Relaxed surfaces of IrAl3S6 (Cc)

Miller indices refer to the conventional cell with roughly a = 7.0 Å, b = 9.9 Å, c = 10.8 Å, beta = 108.7°. A slab's termination, or an adsorbate's site, needn't be the most stable one. Unless it was free, the lattice is the bulk crystal's, which may come from another functional.

A (010) slab (12 Al, 4 Ir and 24 S atoms), relaxed in r2SCAN+rVV10:
40
Lattice="6.9288 0 0 3.3995 10.2857 0 0 0 22.273" pbc="T T F"
S 4.968 1.527 6.892
S 8.789 8.64 7.031
S 5.021 5.169 7.105
Ir 6.884 0.09 7.359
S 5.012 8.73 7.445
S 1.839 1.587 7.503
S 1.753 5.049 7.516
Al 3.508 3.424 7.579
Al 3.269 6.764 7.59
Al 7.002 10.178 7.618
Al 5.285 5.128 9.378
S 6.85 0.038 9.621
Al 1.637 1.596 9.856
S 3.504 3.513 9.89
Ir 1.784 5.137 9.92
S 3.592 6.723 9.852
Al 5.009 8.721 9.873
S 7.018 3.529 10.008
S 6.868 6.697 10.035
S 6.774 10.271 9.962
S 1.704 1.554 12.238
S 8.538 5.128 12.311
S 5.253 8.672 12.265
S 5.356 1.58 12.42
Al 6.774 3.578 12.4
Al 6.801 6.738 12.417
S 8.668 8.655 12.383
Ir 6.948 10.28 12.353
S 5.085 5.181 12.652
Al 3.52 10.271 12.895
Al 5.034 1.621 14.683
Al 1.838 5.035 14.655
Al 8.672 8.566 14.694
S 6.777 3.587 14.828
S 7.003 6.73 14.77
S 6.917 10.192 14.757
Ir 5.119 5.233 14.914
S 6.786 0.026 15.168
S 3.624 3.497 15.242
S 3.203 6.67 15.381

A (010) slab with H added as an adsorbate (12 Al, 1 H, 4 Ir and 24 S atoms, net moment 1 μB), relaxed in r2SCAN+rVV10 with the first 20 atoms held:
41
Lattice="6.9288 0 0 3.3995 10.2857 0 0 0 22.273" pbc="T T F"
S 4.968 1.527 5.642
S 8.789 8.64 5.781
S 5.021 5.169 5.855
Ir 6.884 0.09 6.109
S 5.012 8.73 6.195
S 1.839 1.587 6.253
Al 3.508 3.424 6.329
S 1.753 5.049 6.266
Al 3.269 6.764 6.34
Al 7.002 10.178 6.368
Al 5.285 5.128 8.128
S 6.85 0.038 8.371
Al 1.637 1.596 8.606
S 3.504 3.513 8.64
S 3.592 6.723 8.602
Al 5.009 8.721 8.623
Ir 1.784 5.137 8.67
S 6.774 10.271 8.712
S 7.018 3.529 8.758
S 6.868 6.697 8.785
S 1.741 1.527 10.996
S 5.286 8.666 11.009
Al 6.66 3.619 11.131
S 8.48 5.109 11.06
Al 6.686 6.691 11.146
S 8.733 8.658 11.13
Ir 6.98 10.267 11.098
S 5.371 1.579 11.204
S 4.985 5.171 11.28
Al 3.548 10.255 11.642
Al 1.728 5.083 13.393
Al 8.71 8.542 13.429
Al 5.13 1.563 13.475
S 6.95 6.763 13.483
S 6.968 10.179 13.509
S 6.786 3.55 13.569
Ir 5.083 5.174 13.763
S 10.25 10.263 13.93
S 3.642 3.48 14.016
S 3.136 6.621 14.177
H 5.436 5.398 15.288

A (010) slab with H added as an adsorbate (12 Al, 1 H, 4 Ir and 24 S atoms, net moment 1 μB), relaxed in r2SCAN+rVV10 with the first 20 atoms held:
41
Lattice="6.9288 0 0 3.3995 10.2857 0 0 0 22.273" pbc="T T F"
S 4.968 1.527 5.642
S 8.789 8.64 5.781
S 5.021 5.169 5.855
Ir 6.884 0.09 6.109
S 5.012 8.73 6.195
S 1.839 1.587 6.253
Al 3.508 3.424 6.329
S 1.753 5.049 6.266
Al 3.269 6.764 6.34
Al 7.002 10.178 6.368
Al 5.285 5.128 8.128
S 6.85 0.038 8.371
Al 1.637 1.596 8.606
S 3.504 3.513 8.64
S 3.592 6.723 8.602
Al 5.009 8.721 8.623
Ir 1.784 5.137 8.67
S 6.774 10.271 8.712
S 7.018 3.529 8.758
S 6.868 6.697 8.785
S 1.613 1.519 10.982
S 8.581 5.152 11.034
S 5.205 8.665 11.022
Ir 3.454 0.028 11.095
S 8.604 8.677 11.115
S 5.289 1.628 11.23
Al 6.804 3.607 11.199
Al 6.76 6.672 11.164
S 5.114 5.131 11.349
Al 3.395 10.248 11.674
Al 2.086 4.869 13.321
Al 8.124 8.801 13.335
Al 4.809 1.59 13.448
S 3.109 0.069 13.502
S 7.13 3.509 13.577
S 7.228 6.709 13.557
Ir 5.439 5.141 13.847
S 3.604 6.557 13.985
S 9.835 10.222 13.978
S 3.858 3.494 14.239
H 3.196 6.562 15.276

A (010) slab with H added as an adsorbate (12 Al, 1 H, 4 Ir and 24 S atoms, net moment 1 μB), relaxed in r2SCAN+rVV10 with the first 20 atoms held:
41
Lattice="6.9288 0 0 3.3995 10.2857 0 0 0 22.273" pbc="T T F"
S 4.968 1.527 5.642
S 8.789 8.64 5.781
S 5.021 5.169 5.855
Ir 6.884 0.09 6.109
S 5.012 8.73 6.195
S 1.839 1.587 6.253
Al 3.508 3.424 6.329
S 1.753 5.049 6.266
Al 3.269 6.764 6.34
Al 7.002 10.178 6.368
Al 5.285 5.128 8.128
S 6.85 0.038 8.371
Al 1.637 1.596 8.606
S 3.504 3.513 8.64
S 3.592 6.723 8.602
Al 5.009 8.721 8.623
Ir 1.784 5.137 8.67
S 6.774 10.271 8.712
S 7.018 3.529 8.758
S 6.868 6.697 8.785
S 1.639 1.527 10.963
S 5.179 8.687 10.98
Ir 3.463 0.015 11.114
S 8.558 5.156 11.055
S 8.634 8.647 11.063
S 5.325 1.587 11.222
Al 6.792 3.619 11.185
Al 6.664 6.698 11.176
S 5.073 5.088 11.312
Al 3.403 10.214 11.583
Al 2.357 4.5 13.225
Al 8.96 7.923 13.231
S 3.007 0.265 13.439
Al 4.983 1.399 13.451
S 6.837 7.115 13.458
S 7.188 3.558 13.559
Ir 5.47 5.15 13.793
H 6.653 9.283 13.892
S 9.908 9.993 13.908
S 3.342 6.329 14.143
S 4.084 3.339 14.253

A (010) slab (12 Al, 4 Ir and 24 S atoms), relaxed in HSE06+D4 with the first 20 atoms held:
40
Lattice="6.9288 0 0 3.3995 10.2857 0 0 0 22.273" pbc="T T F"
S 4.968 1.527 5.642
S 8.789 8.64 5.781
S 5.021 5.169 5.855
Ir 6.884 0.09 6.109
S 5.012 8.73 6.195
S 1.839 1.587 6.253
Al 3.508 3.424 6.329
S 1.753 5.049 6.266
Al 3.269 6.764 6.34
Al 7.002 10.178 6.368
Al 5.285 5.128 8.128
S 6.85 0.038 8.371
Al 1.637 1.596 8.606
S 3.504 3.513 8.64
S 3.592 6.723 8.602
Al 5.009 8.721 8.623
Ir 1.784 5.137 8.67
S 6.774 10.271 8.712
S 7.018 3.529 8.758
S 6.868 6.697 8.785
S 1.71 1.546 10.963
S 8.507 5.132 11.022
S 5.263 8.674 10.987
S 5.345 1.586 11.106
Al 6.74 3.594 11.113
Al 6.774 6.735 11.134
S 8.671 8.668 11.074
Ir 6.946 10.276 11.068
S 5.062 5.186 11.349
Al 3.506 10.279 11.573
Al 1.836 5.036 13.331
Al 5.019 1.614 13.359
Al 8.683 8.573 13.364
S 6.778 3.595 13.5
S 7.003 6.737 13.455
S 6.927 10.179 13.461
Ir 5.125 5.235 13.602
S 6.779 0.04 13.84
S 3.635 3.504 13.908
S 3.2 6.666 14.043

A (010) slab with H added as an adsorbate (12 Al, 1 H, 4 Ir and 24 S atoms, net moment 1 μB), relaxed in HSE06+D4 with the first 20 atoms held:
41
Lattice="6.9288 0 0 3.3995 10.2857 0 0 0 22.273" pbc="T T F"
S 4.968 1.527 5.642
S 8.789 8.64 5.781
S 5.021 5.169 5.855
Ir 6.884 0.09 6.109
S 5.012 8.73 6.195
S 1.839 1.587 6.253
Al 3.508 3.424 6.329
S 1.753 5.049 6.266
Al 3.269 6.764 6.34
Al 7.002 10.178 6.368
Al 5.285 5.128 8.128
S 6.85 0.038 8.371
Al 1.637 1.596 8.606
S 3.504 3.513 8.64
S 3.592 6.723 8.602
Al 5.009 8.721 8.623
Ir 1.784 5.137 8.67
S 6.774 10.271 8.712
S 7.018 3.529 8.758
S 6.868 6.697 8.785
S 1.754 1.519 10.971
S 8.45 5.109 11.026
S 5.296 8.669 10.98
S 5.368 1.577 11.144
Al 6.63 3.63 11.091
Al 6.655 6.679 11.113
S 8.739 8.665 11.07
Ir 6.986 10.262 11.064
S 4.959 5.171 11.215
Al 3.545 10.258 11.564
Al 1.695 5.106 13.325
Al 5.151 1.546 13.404
S 6.921 6.767 13.426
Al 8.739 8.542 13.351
S 6.768 3.555 13.493
S 7.002 10.162 13.464
Ir 5.068 5.165 13.68
S 10.271 10.265 13.848
S 3.646 3.478 13.918
S 3.123 6.614 14.104
H 5.404 5.37 15.209
